Relaxed structures: P21/m ZrS3(001) on R-3m RbTbS2(10-14)

6 cells of ZrS3(001) on 3 of RbTbS2(10-14), with [1-20] along [20-2-1]; the film is strained by +0.4% and −3.3% in the plane and +1.0% along its normal. The learned potential PET-MAD placed the film on the substrate, for up to three pairs of terminations. DFT then relaxed up to 6 Å on each side of the interface, with the rest of the substrate held and the rest of the film rigid, and the same atoms of each slab alone.

The interface (21 Rb, 150 S, 21 Tb and 36 Zr atoms), relaxed in r2SCAN+rVV10:
228
Lattice="0 8.9391 0 -12.1858 0 0 0 0 60.48" pbc="T T F"
Rb -12.18 6.745 7.437
Rb -8.118 6.745 7.437
Rb -4.057 6.745 7.437
S -10.153 0.492 7.477
S -6.091 0.492 7.477
S -2.029 0.492 7.477
Tb -8.125 2.213 7.91
Tb -4.063 2.213 7.91
Tb -0.001 2.213 7.91
S -10.154 4.123 7.901
S -6.092 4.123 7.901
S -2.03 4.123 7.901
S -8.124 2.313 10.548
S -4.062 2.313 10.548
S 0 2.313 10.548
Tb -10.156 4.22 10.658
Tb -6.094 4.22 10.658
Tb -2.032 4.22 10.658
Rb -10.153 8.614 10.652
Rb -6.091 8.614 10.652
Rb -2.029 8.614 10.652
S -8.124 6.056 10.873
S -4.062 6.056 10.873
S 0 6.056 10.873
S -10.155 4.152 13.437
S -6.093 4.152 13.437
S -2.031 4.152 13.437
Rb -8.124 1.556 13.66
Rb -4.062 1.556 13.66
Rb 0 1.556 13.66
Tb -8.124 6.026 13.66
Tb -4.062 6.026 13.66
Tb 0 6.026 13.66
S -10.155 7.899 13.883
S -6.093 7.899 13.883
S -2.031 7.899 13.883
S -8.124 5.998 16.432
S -4.062 5.998 16.432
S 0 5.998 16.432
Rb -10.155 3.402 16.655
Rb -6.093 3.402 16.655
Rb -2.031 3.402 16.655
Tb -10.155 7.872 16.655
Tb -6.093 7.872 16.655
Tb -2.031 7.872 16.655
S -8.124 0.806 16.877
S -4.062 0.806 16.877
S 0 0.806 16.877
S -10.155 7.844 19.427
S -6.093 7.844 19.427
S -2.031 7.844 19.427
Tb -8.124 0.778 19.649
Tb -4.062 0.778 19.649
Tb 0 0.778 19.649
Rb -8.124 5.248 19.649
Rb -4.062 5.248 19.649
Rb 0 5.248 19.649
S -10.155 2.652 19.872
S -6.093 2.652 19.872
S -2.031 2.652 19.872
S -12.184 0.734 22.436
S -8.126 0.736 22.439
S -4.061 0.733 22.449
Rb -10.148 7.106 22.636
Rb -2.037 7.113 22.635
Tb -10.157 2.586 22.654
Tb -6.093 2.576 22.656
Tb -2.029 2.576 22.659
Rb -6.092 7.114 22.655
S -8.12 4.483 22.8
S -4.064 4.487 22.787
S -0.002 4.491 22.796
S -10.169 2.656 25.418
S -6.08 2.659 25.425
S -2.026 2.66 25.424
Tb -4.064 4.559 25.426
Tb -8.124 4.545 25.461
Tb 0 4.567 25.454
Rb -0.021 0.016 25.753
Rb -8.104 0.09 25.778
S -10.139 6.315 25.801
S -6.101 6.312 25.829
S -2.042 6.313 25.79
Rb -4.061 0.059 25.924
S -7.914 3.995 28.793
S -0.197 4.99 28.831
S -11.989 0.974 28.936
S -4.258 2.053 28.898
S -3.865 6.906 28.914
S -8.332 7.969 28.925
S -5.979 0.896 28.974
S -10.246 2.09 29.04
S -1.937 3.884 29.037
S -2.146 8.06 28.988
S -6.179 5.09 29.073
S -10.073 6.864 29.081
Zr -4.061 0.006 30.533
Zr -12.182 2.997 30.544
Zr -6.107 2.987 30.523
Zr -8.132 5.967 30.546
Zr -2.024 5.98 30.527
Zr -10.15 0.005 30.569
S -8.122 1.502 31.471
S -2.031 1.5 31.468
S -10.155 4.478 31.468
S -4.063 4.479 31.47
S -6.096 7.462 31.471
S -0.003 7.461 31.476
S -11.18 1.504 32.436
S -5.075 1.507 32.412
S -7.113 4.465 32.422
S -1.014 4.49 32.419
S -9.129 7.459 32.444
S -3.05 7.456 32.419
Zr -7.109 0.01 33.355
Zr -1.016 0.01 33.355
Zr -9.14 2.99 33.355
Zr -3.047 2.99 33.355
Zr -11.171 5.97 33.355
Zr -5.078 5.97 33.355
S -8.972 0.923 34.941
S -2.879 0.923 34.941
S -7.269 2.089 34.927
S -1.176 2.089 34.927
S -11.003 3.903 34.941
S -4.91 3.903 34.941
S -9.3 5.068 34.927
S -3.207 5.068 34.927
S -6.941 6.883 34.941
S -0.848 6.883 34.941
S -11.331 8.048 34.927
S -5.238 8.048 34.927
S -6.854 0.233 38.015
S -0.761 0.233 38.015
S -11.25 1.404 37.994
S -5.157 1.404 37.994
S -8.885 3.212 38.015
S -2.792 3.212 38.015
S -7.188 4.384 37.994
S -1.095 4.384 37.994
S -10.916 6.192 38.015
S -4.823 6.192 38.015
S -9.219 7.364 37.994
S -3.126 7.364 37.994
Zr -7.012 2.313 39.583
Zr -0.919 2.313 39.583
Zr -9.043 5.293 39.583
Zr -2.95 5.293 39.583
Zr -11.074 8.273 39.583
Zr -4.981 8.273 39.583
S -9.043 0.824 40.511
S -2.95 0.824 40.511
S -11.074 3.804 40.511
S -4.981 3.804 40.511
S -7.012 6.783 40.511
S -0.919 6.783 40.511
S -12.09 0.825 41.466
S -5.997 0.825 41.466
S -8.028 3.804 41.466
S -1.935 3.804 41.466
S -10.059 6.784 41.466
S -3.966 6.784 41.466
Zr -10.061 2.315 42.394
Zr -3.968 2.315 42.394
Zr -12.092 5.294 42.394
Zr -5.999 5.294 42.394
Zr -8.03 8.274 42.394
Zr -1.937 8.274 42.394
S -9.893 0.248 43.979
S -3.8 0.248 43.979
S -8.189 1.413 43.966
S -2.096 1.413 43.966
S -11.924 3.228 43.979
S -5.831 3.228 43.979
S -10.22 4.393 43.966
S -4.127 4.393 43.966
S -7.862 6.207 43.979
S -1.769 6.207 43.979
S -6.158 7.373 43.966
S -0.065 7.373 43.966
S -12.171 0.729 47.033
S -6.078 0.729 47.033
S -8.108 3.708 47.033
S -2.016 3.708 47.033
S -10.139 6.688 47.033
S -4.047 6.688 47.033
S -9.806 2.537 47.054
S -3.713 2.537 47.054
S -11.837 5.517 47.054
S -5.744 5.517 47.054
S -7.775 8.496 47.054
S -1.682 8.496 47.054
Zr -7.933 1.638 48.622
Zr -1.84 1.638 48.622
Zr -9.964 4.618 48.622
Zr -3.871 4.618 48.622
Zr -11.995 7.598 48.622
Zr -5.902 7.598 48.622
S -9.963 0.146 49.558
S -3.87 0.146 49.558
S -11.994 3.125 49.558
S -5.901 3.125 49.558
S -7.932 6.105 49.558
S -1.839 6.105 49.558
S -6.916 0.149 50.495
S -0.823 0.149 50.495
S -8.947 3.129 50.495
S -2.854 3.129 50.495
S -10.978 6.108 50.495
S -4.885 6.108 50.495
Zr -10.98 1.638 51.437
Zr -4.887 1.638 51.437
Zr -6.918 4.617 51.437
Zr -0.825 4.617 51.437
Zr -8.949 7.597 51.437
Zr -2.856 7.597 51.437
S -9.111 0.73 53.016
S -3.018 0.73 53.016
S -6.753 2.546 53.023
S -0.66 2.546 53.023
S -11.142 3.71 53.016
S -5.049 3.71 53.016
S -8.784 5.526 53.023
S -2.691 5.526 53.023
S -7.08 6.69 53.016
S -0.987 6.69 53.016
S -10.815 8.505 53.023
S -4.722 8.505 53.023

The strained slab of P21/m ZrS3(001) alone (108 S and 36 Zr atoms), relaxed in r2SCAN+rVV10:
144
Lattice="0 8.9391 0 -12.1858 0 0 0 0 38.4" pbc="T T F"
S -12.031 0.927 7.173
S -5.938 0.927 7.173
S -10.311 2.081 7.176
S -4.219 2.08 7.175
S -7.969 3.906 7.173
S -1.876 3.906 7.173
S -6.249 5.06 7.176
S -0.157 5.06 7.175
S -10 6.886 7.173
S -3.907 6.886 7.173
S -8.28 8.04 7.176
S -2.187 8.04 7.176
Zr -10.157 0.013 8.752
Zr -4.064 0.013 8.752
Zr -6.095 2.993 8.752
Zr -0.002 2.993 8.752
Zr -8.126 5.973 8.752
Zr -2.033 5.973 8.752
S -8.126 1.503 9.683
S -2.033 1.503 9.683
S -10.156 4.483 9.683
S -4.064 4.483 9.683
S -6.095 7.462 9.683
S -0.002 7.462 9.683
S -11.172 1.503 10.636
S -5.079 1.503 10.636
S -7.11 4.482 10.635
S -1.017 4.482 10.636
S -9.141 7.462 10.635
S -3.048 7.462 10.636
Zr -7.11 0.013 11.566
Zr -1.017 0.013 11.566
Zr -9.141 2.992 11.566
Zr -3.048 2.992 11.566
Zr -11.172 5.972 11.566
Zr -5.079 5.972 11.566
S -7.27 2.091 13.138
S -1.177 2.091 13.138
S -9.301 5.071 13.138
S -3.208 5.071 13.138
S -11.332 8.051 13.138
S -5.239 8.051 13.138
S -8.973 0.926 13.151
S -2.88 0.926 13.151
S -11.004 3.905 13.151
S -4.911 3.905 13.151
S -6.942 6.885 13.151
S -0.849 6.885 13.151
S -6.855 0.235 16.226
S -0.762 0.235 16.226
S -11.251 1.407 16.204
S -5.158 1.407 16.204
S -8.886 3.215 16.226
S -2.793 3.215 16.226
S -7.189 4.386 16.204
S -1.096 4.386 16.204
S -10.917 6.194 16.226
S -4.824 6.194 16.226
S -9.22 7.366 16.204
S -3.127 7.366 16.204
Zr -7.013 2.316 17.794
Zr -0.92 2.316 17.794
Zr -9.044 5.296 17.794
Zr -2.951 5.296 17.794
Zr -11.075 8.275 17.794
Zr -4.982 8.275 17.794
S -9.044 0.826 18.721
S -2.951 0.826 18.721
S -11.075 3.806 18.721
S -4.982 3.806 18.721
S -7.013 6.786 18.721
S -0.92 6.786 18.721
S -12.091 0.827 19.676
S -5.998 0.827 19.676
S -8.029 3.807 19.676
S -1.936 3.807 19.676
S -10.06 6.787 19.676
S -3.967 6.787 19.676
Zr -10.062 2.317 20.605
Zr -3.969 2.317 20.605
Zr -12.093 5.297 20.605
Zr -6 5.297 20.605
Zr -8.031 8.276 20.605
Zr -1.938 8.276 20.605
S -9.894 0.25 22.19
S -3.801 0.25 22.19
S -8.19 1.416 22.177
S -2.097 1.416 22.177
S -11.925 3.23 22.19
S -5.832 3.23 22.19
S -10.221 4.396 22.177
S -4.128 4.396 22.177
S -7.863 6.21 22.19
S -1.77 6.21 22.19
S -6.159 7.375 22.177
S -0.066 7.375 22.177
S -12.171 0.731 25.243
S -6.079 0.731 25.243
S -8.11 3.711 25.243
S -2.017 3.711 25.243
S -10.14 6.691 25.243
S -4.048 6.691 25.243
S -9.807 2.539 25.265
S -3.714 2.539 25.265
S -11.838 5.519 25.265
S -5.745 5.519 25.265
S -7.776 8.499 25.265
S -1.683 8.499 25.265
Zr -7.934 1.641 26.833
Zr -1.841 1.641 26.833
Zr -9.965 4.62 26.833
Zr -3.872 4.62 26.833
Zr -11.996 7.6 26.833
Zr -5.903 7.6 26.833
S -9.964 0.148 27.769
S -3.871 0.148 27.769
S -11.995 3.128 27.769
S -5.902 3.128 27.769
S -7.933 6.108 27.769
S -1.84 6.108 27.769
S -6.917 0.151 28.706
S -0.824 0.151 28.706
S -8.948 3.131 28.706
S -2.855 3.131 28.706
S -10.979 6.111 28.706
S -4.886 6.111 28.706
Zr -10.981 1.64 29.648
Zr -4.888 1.64 29.648
Zr -6.919 4.62 29.648
Zr -0.826 4.62 29.648
Zr -8.95 7.6 29.648
Zr -2.857 7.6 29.648
S -9.111 0.733 31.226
S -3.019 0.733 31.226
S -6.754 2.548 31.234
S -0.661 2.548 31.234
S -11.143 3.713 31.226
S -5.05 3.713 31.226
S -8.785 5.528 31.234
S -2.692 5.528 31.234
S -7.08 6.692 31.226
S -0.988 6.692 31.226
S -10.816 8.508 31.234
S -4.723 8.508 31.234
